Relaxed surfaces of Be2SnSiP4 (I-4)

Miller indices refer to the conventional cell with roughly a = 5.3 Å, c = 10.6 Å. A slab's termination, or an adsorbate's site, needn't be the most stable one. Unless it was free, the lattice is the bulk crystal's, which may come from another functional.

A (111) slab (12 Be, 24 P, 6 Si and 6 Sn atoms), relaxed in r2SCAN with the first 19 atoms held:
48
Lattice="7.4452 0 0 -3.7226 11.1757 0 0 0 24.5289" pbc="T T F"
Be 0 6.208 10.369
Sn 3.723 6.208 10.369
P 3.755 2.005 10.65
P -0.033 1.875 11.02
Si 1.861 3.104 11.246
Be 5.584 3.104 11.246
P -2.058 9.867 11.627
P 2.058 9.845 11.688
Be 0 0 12.124
Sn 3.723 0 12.124
P 0.033 6.973 12.405
P 3.69 6.842 12.775
Si -1.861 8.072 13.001
Be 1.861 8.072 13.001
P 2.058 3.637 13.443
P 5.388 3.659 13.382
Sn 0 4.968 13.879
Be 3.723 4.968 13.879
P 0.033 0.765 14.16
P 0.015 3.221 7.081
P 3.698 3.097 7.259
Si 5.564 3.834 8.045
P 1.663 10.997 8.038
Be 1.853 3.885 8.064
Sn -0.043 1.154 8.54
Be 3.837 1.254 8.501
P 2.138 0.007 8.626
P 3.738 8.175 8.836
P -0.037 8.085 9.373
Be -1.869 9.249 9.473
Si 1.867 9.272 9.471
P 1.659 4.905 9.928
P 5.781 4.882 9.998
P 3.676 0.659 14.558
Si 5.612 1.855 14.733
Be 1.828 1.891 14.766
P 1.855 8.786 15.149
P -1.754 8.735 15.167
Be 0.042 9.815 15.181
P 3.754 5.815 16.047
Be -1.792 6.832 16.023
Si 1.824 6.899 16.207
Sn 3.794 10.268 16.183
P -0.023 5.681 16.4
P 5.78 2.351 16.934
Sn 3.602 3.49 16.911
Be 0.045 3.604 16.869
P 1.585 2.226 17.005

A (215) slab (14 Be, 28 P, 7 Si and 7 Sn atoms), relaxed in r2SCAN with the first 21 atoms held:
56
Lattice="9.8513 0 0 -2.8179 9.4397 0 0 0 24.8829" pbc="T T F"
P 2.871 0.308 10.439
Si 0.706 0.942 10.677
P 2.291 6.406 10.803
Sn 0 7.34 11.069
P 4.08 3.321 11.183
Be 2.112 4.298 11.462
P 6.244 0.447 11.851
Be 4.225 1.256 11.854
P 5.685 7.02 12.01
Si 3.519 7.654 12.247
P 7.923 3.678 12.374
Sn 5.631 4.612 12.64
P -0.14 0.593 12.754
Be 7.744 1.57 13.032
P -0.794 7.159 13.421
Be 7.038 7.968 13.425
P 1.465 4.292 13.58
Si -0.701 4.926 13.817
P 3.703 0.95 13.944
Sn 1.411 1.885 14.21
P 2.674 7.305 14.324
P -0.605 8.579 6.721
P 1.404 5.726 7.039
P 3.795 2.417 7.533
Si -0.39 6.733 7.811
Be -2.217 8.929 7.806
P 2.518 8.734 8.099
Sn 1.746 3.582 8.154
Be 3.512 0.356 8.323
Be 2.821 6.695 8.541
P 7.079 3.073 8.747
P 4.771 5.877 8.768
Si 4.942 3.663 9.082
Sn 6.847 0.695 9.408
P 6.382 9.143 9.359
P -1.583 6.044 9.575
Be 6.262 6.983 9.889
Be 8.372 3.947 10.245
P 0.55 3.17 10.272
Be 0.758 8.296 14.511
Be 2.771 5.233 15.047
P 7.021 1.393 15.147
P 4.813 4.391 15.059
Si 4.905 2.101 15.439
P 6.379 7.663 15.562
Be 6.526 5.518 15.716
P -1.398 4.692 15.951
Be 8.44 2.582 16.063
Sn 3.961 8.487 16.288
Si -1.932 8.995 16.396
P 0.449 1.712 16.622
P 0.222 8.701 16.674
Be 2.26 2.718 17.172
P 2.458 4.805 17.159
P 3.864 1.287 17.342
Sn 0.257 5.844 17.779

A (215) slab (14 Be, 28 P, 7 Si and 7 Sn atoms), relaxed in r2SCAN with the first 21 atoms held:
56
Lattice="9.8513 0 0 -2.8179 9.4397 0 0 0 24.8829" pbc="T T F"
P 2.871 0.308 10.439
Si 0.706 0.942 10.677
P 2.291 6.406 10.803
Sn 0 7.34 11.069
P 4.08 3.321 11.183
Be 2.112 4.298 11.462
P 6.244 0.447 11.851
Be 4.225 1.256 11.854
P 5.685 7.02 12.01
Si 3.519 7.654 12.247
P 7.923 3.678 12.374
Sn 5.631 4.612 12.64
P -0.14 0.593 12.754
Be 7.744 1.57 13.032
P -0.794 7.159 13.421
Be 7.038 7.968 13.425
P 1.465 4.292 13.58
Si -0.701 4.926 13.817
P 3.703 0.95 13.944
Sn 1.411 1.885 14.21
P 2.674 7.305 14.324
P -0.603 8.58 6.724
P 1.413 5.735 7.047
P 3.799 2.419 7.537
Si -0.387 6.733 7.814
Be -2.217 8.929 7.805
P 2.522 8.733 8.108
Sn 1.75 3.586 8.153
Be 3.515 0.356 8.32
Be 2.833 6.695 8.566
P 4.794 5.88 8.733
P 7.081 3.074 8.752
Si 4.946 3.675 9.084
Sn 6.852 0.697 9.407
P 6.384 9.141 9.361
P -1.58 6.046 9.578
Be 6.264 6.977 9.884
Be 8.377 3.949 10.244
P 0.551 3.17 10.272
Be 0.757 8.295 14.514
Be 2.783 5.237 15.041
P 4.817 4.388 15.059
P 7.022 1.387 15.152
Si 4.905 2.098 15.439
P 6.386 7.659 15.563
Be 6.526 5.513 15.716
P 8.45 4.689 15.952
Be 8.44 2.581 16.067
Sn 3.966 8.479 16.283
Si -1.932 8.991 16.401
P 0.449 1.708 16.625
P 0.222 8.696 16.676
P 2.34 4.793 17.101
Be 2.262 2.699 17.185
P 3.871 1.281 17.349
Sn 0.175 5.861 17.84

A (321) slab (16 Be, 32 P, 8 Si and 8 Sn atoms), relaxed in r2SCAN with the first 24 atoms held:
64
Lattice="6.4512 0 0 2.1618 15.6506 0 0 0 25.6569" pbc="T T F"
Si 3.226 0.443 10.761
P 1.124 1.207 11.15
Be 6.458 9.745 11.122
P 4.354 10.273 11.285
Be 1.077 3.396 11.484
P 5.465 4.201 11.479
Sn 4.31 12.698 11.845
P 1.979 13.553 12.021
Si 5.381 6.349 12.207
Be 0 0 12.569
P 3.279 7.113 12.596
P 4.347 0.528 12.732
Be 3.232 9.302 12.93
P 7.62 10.107 12.925
Sn 4.303 2.953 13.292
P 1.972 3.809 13.467
Si 7.536 12.255 13.653
Be 2.155 5.906 14.015
P 5.434 13.019 14.043
P 6.502 6.434 14.178
P 1.162 0.363 14.372
Be 5.387 15.208 14.376
Sn 6.458 8.859 14.738
P 4.127 9.715 14.914
P 1.082 2.335 7.098
Sn 6.83 11.393 7.242
P 4.239 11.408 7.632
P 5.099 5.102 7.984
Be 2.773 2.704 8.245
P 2.063 13.958 8.225
Si 6.95 4.073 8.258
P 3.295 8.108 8.435
Be 3.997 13.281 8.552
Sn 0.097 0.673 8.847
Be 5.05 7.022 8.95
P 4.281 1.738 9.261
Si 3.311 10.233 9.278
P 7.611 10.897 9.648
Be 4.359 3.861 9.673
P 2.108 4.394 9.803
Be 7.581 13.107 10.017
P 5.482 13.954 9.994
Sn 2.209 6.896 10.299
P 6.285 7.641 10.589
Si 1.048 2.509 15.122
Be 4.331 11.77 15.41
P 5.36 3.216 15.57
P 2.249 12.394 15.575
Be 5.404 5.471 15.91
P 3.415 6.398 15.98
Sn 2.185 14.798 16.299
P 6.176 15.384 16.481
Be 3.918 1.927 16.596
Si 3.405 8.61 16.666
Be 7.473 11.256 16.827
P 1.271 9.202 16.98
P 2.002 2.651 17.15
Sn 1.754 5.159 17.345
P 5.456 11.566 17.311
Si 4.925 13.777 17.669
Be 6.194 8.147 17.927
P 6.035 6.012 17.996
P 4.634 9.6 18.359
P 3.127 14.373 18.584

A (305) slab (32 Be, 64 P, 16 Si and 16 Sn atoms), relaxed in r2SCAN with the first 46 atoms held:
128
Lattice="10.5291 0 0 -2.6323 20.5684 0 0 0 25.0684" pbc="T T F"
Be 2.632 2.365 10.849
Be 7.897 2.365 10.849
P 1.478 0.521 10.875
P 6.743 0.521 10.875
P 1.432 4.179 10.857
P 6.696 4.179 10.857
Be 0 19.224 11.186
Be 5.265 19.224 11.186
P -1.432 17.537 11.283
P 3.833 17.537 11.283
Sn 0 15.515 11.523
Sn 5.265 15.515 11.523
P -1.478 13.523 11.727
P 3.786 13.523 11.727
Si 0 11.807 11.86
Si 5.265 11.807 11.86
P 4.11 6.254 12.224
P 9.375 6.254 12.224
Be 0 8.098 12.197
Be 5.265 8.098 12.197
P -1.2 9.912 12.206
P 4.064 9.912 12.206
Be 0 4.389 12.534
Be 5.265 4.389 12.534
P 3.833 2.702 12.631
P 9.097 2.702 12.631
Sn 0 0.68 12.871
Sn 5.265 0.68 12.871
P 1.154 19.257 13.076
P 6.419 19.257 13.076
Si 2.632 17.54 13.208
Si 7.897 17.54 13.208
Be 2.632 13.831 13.546
Be 7.897 13.831 13.546
P 1.478 11.987 13.572
P 6.743 11.987 13.572
P 1.432 15.645 13.554
P 6.696 15.645 13.554
Be 2.632 10.122 13.883
Be 7.897 10.122 13.883
P 1.2 8.435 13.98
P 6.465 8.435 13.98
Sn 2.632 6.413 14.22
Sn 7.897 6.413 14.22
P 1.154 4.421 14.424
P 6.419 4.421 14.424
P 0.783 0.204 7.081
P 6.325 0.259 7.156
P -1.533 16.754 7.539
P 3.76 16.774 7.516
Sn 5.075 18.83 7.797
Sn -0.432 18.936 7.788
Be 7.877 1.362 7.878
P -1.418 13.232 7.949
P 3.841 13.236 7.939
P -1.089 9.637 8.083
P 4.148 9.619 8.063
Si -0.356 15.042 8.297
Si 4.915 15.039 8.292
Sn 0.302 4.223 8.479
P 3.647 6.131 8.521
P 8.976 6.051 8.515
Be 4.949 11.506 8.546
Be -0.304 11.523 8.553
P 3.724 2.016 8.855
Be -0.376 7.804 8.867
Be 4.944 7.847 8.896
Si 0.011 0.353 9.143
P 9.229 2.193 9.111
Si 5.235 0.395 9.187
Sn 4.913 4.123 9.162
P 1.5 15.349 9.501
P 6.759 15.338 9.51
Be 2.618 17.225 9.457
Be 7.895 17.191 9.479
P 1.417 19.028 9.469
P 6.728 19.001 9.605
Be 2.634 13.494 9.814
Be 7.895 13.481 9.813
Sn 2.708 9.775 10.046
Sn 7.973 9.774 10.047
P 1.244 11.827 9.964
P 6.498 11.819 9.957
P 1.178 7.814 10.387
P 6.47 7.792 10.394
Si 2.606 6.062 10.538
Si 7.94 6.059 10.465
Si 2.656 2.712 14.634
Si 7.923 2.703 14.636
P 1.425 0.811 14.936
P 6.697 0.802 14.932
P -1.151 17.734 14.945
P 4.114 17.733 14.944
Be 0.043 19.583 14.962
Be 5.313 19.578 14.966
Be 0.002 15.898 15.219
Be 5.265 15.898 15.22
P -1.348 14.183 15.306
P 3.919 14.18 15.307
Sn 0.021 12.105 15.612
Sn 5.28 12.093 15.606
P 3.801 10.111 15.737
P 9.091 10.108 15.776
Be -0.301 4.534 15.935
Be 4.9 4.633 15.905
Si 5.28 8.38 15.944
Si 0.136 8.443 15.959
Be 4.932 1.046 16.155
Be 10.188 1.045 16.163
P 9.418 6.541 16.286
P 4.008 6.567 16.319
P 3.892 2.879 16.437
P 9.117 2.864 16.473
Sn 2.262 17.969 16.604
Sn 7.528 17.959 16.608
Si 2.31 14.137 16.802
Si 7.566 14.128 16.797
P 1.072 20.017 16.908
P 6.339 20.007 16.914
Be 2.328 10.403 17.19
Be 7.584 10.371 17.205
Be 7.892 7.506 17.256
P 1.049 15.867 17.256
P 6.31 15.861 17.256
P 1.486 8.57 17.685
P 1.458 12.319 17.692
P 6.728 12.306 17.679
P 6.415 8.714 17.852
